Crystal record: Na2HgCl4 (Cmmm)

This crystal was built from Na2HgBr4 (Cmmm; itself a constructed crystal) by replacing Br by Cl.

Method
We optimised the atoms and lattice with plane-wave r2SCAN in our DFT code, keeping the symmetry. We then ran the hybrid HSE06 (Quantum ESPRESSO) on the result. For comparison we relaxed it with PBEsol (our DFT code).

Computing times, on virtual CPUs of a shared Intel Xeon server
Method | k-points | One run
r2SCAN (our DFT code) | 4×4×6 | 46 s on 1 CPU
PBEsol (our DFT code) | 4×4×6 | 28 s on 1 CPU
SCAN (VASP) | 4×4×6 | not given
Hartree-Fock (VASP) | 2×2×3 | not given
HSE06 (Quantum ESPRESSO) | 2×2×3 | not given
HSE06+BSE (VASP) | 4×4×7 | not given
One run is the wall time to compute the 7-atom cell from scratch, at fixed geometry with those k-points, plus any analysis of its bands, orbitals and charges, which differs between methods. The time of a method with +BSE in its name includes its semilocal bands and screening, but not the run whose gap it borrows.

The HSE06 k-mesh misses a band edge, which was reached by a step of 0.08 eV along the r2SCAN bands. Spin-orbit coupling is left out of the properties listed below, though the crystal holds Hg.

Structure
data_Na2HgCl4
_symmetry_space_group_name_H-M 'Cmmm'
_symmetry_Int_Tables_number 65
_cell_length_a 7.952
_cell_length_b 11.247
_cell_length_c 3.957
_cell_angle_alpha 90
_cell_angle_beta 90
_cell_angle_gamma 90
loop_
_atom_site_label
_atom_site_fract_x
_atom_site_fract_y
_atom_site_fract_z
Na1 0.25 0.25 0
Cl1 0.2674 0 0
Cl2 0 0.2621 0.5
Hg1 0 0.5 0.5

Properties
Band gap (eV): r2SCAN gives 2.94, HSE06 gives 3.60, PBEsol gives 2.49
Formation energy (eV/atom): r2SCAN gives −1.530, PBEsol gives −1.345
Volume per atom (Å³): r2SCAN gives 25.28, PBEsol gives 25.21
Mean static permittivity: r2SCAN gives 6.5, PBEsol gives 6.8

In r2SCAN the gap is nearly direct; the valence edge is mainly Cl p; the conduction edge is mainly Hg s and Cl p. Hartree-Fock typically makes a semiconductor's gap 5.9 eV too wide. Hartree-Fock in the program VASP disagrees on the band gap, giving 11.02 eV. Excitons were added by the Bethe-Salpeter equation (HSE06+BSE, in VASP), on r2SCAN bands moved rigidly to the gap of HSE06. In tests, such excitons' binding energies lay 10 to 90% above those of published calculations. The ions are held still. In a polar crystal their screening weakens the real binding, at times severalfold if it is well under 1 eV. In HSE06+BSE, the lowest direct exciton's binding energy is 1.39 eV. The binding energy counts from the smallest direct gap, and that exciton is dark or weak.

Stability
At 0 K, r2SCAN finds no imaginary vibration at the zone centre, though BEEF-vdW in the program VASP finds it unstable, with imaginary vibration at the zone centre (down to 39i cm⁻¹).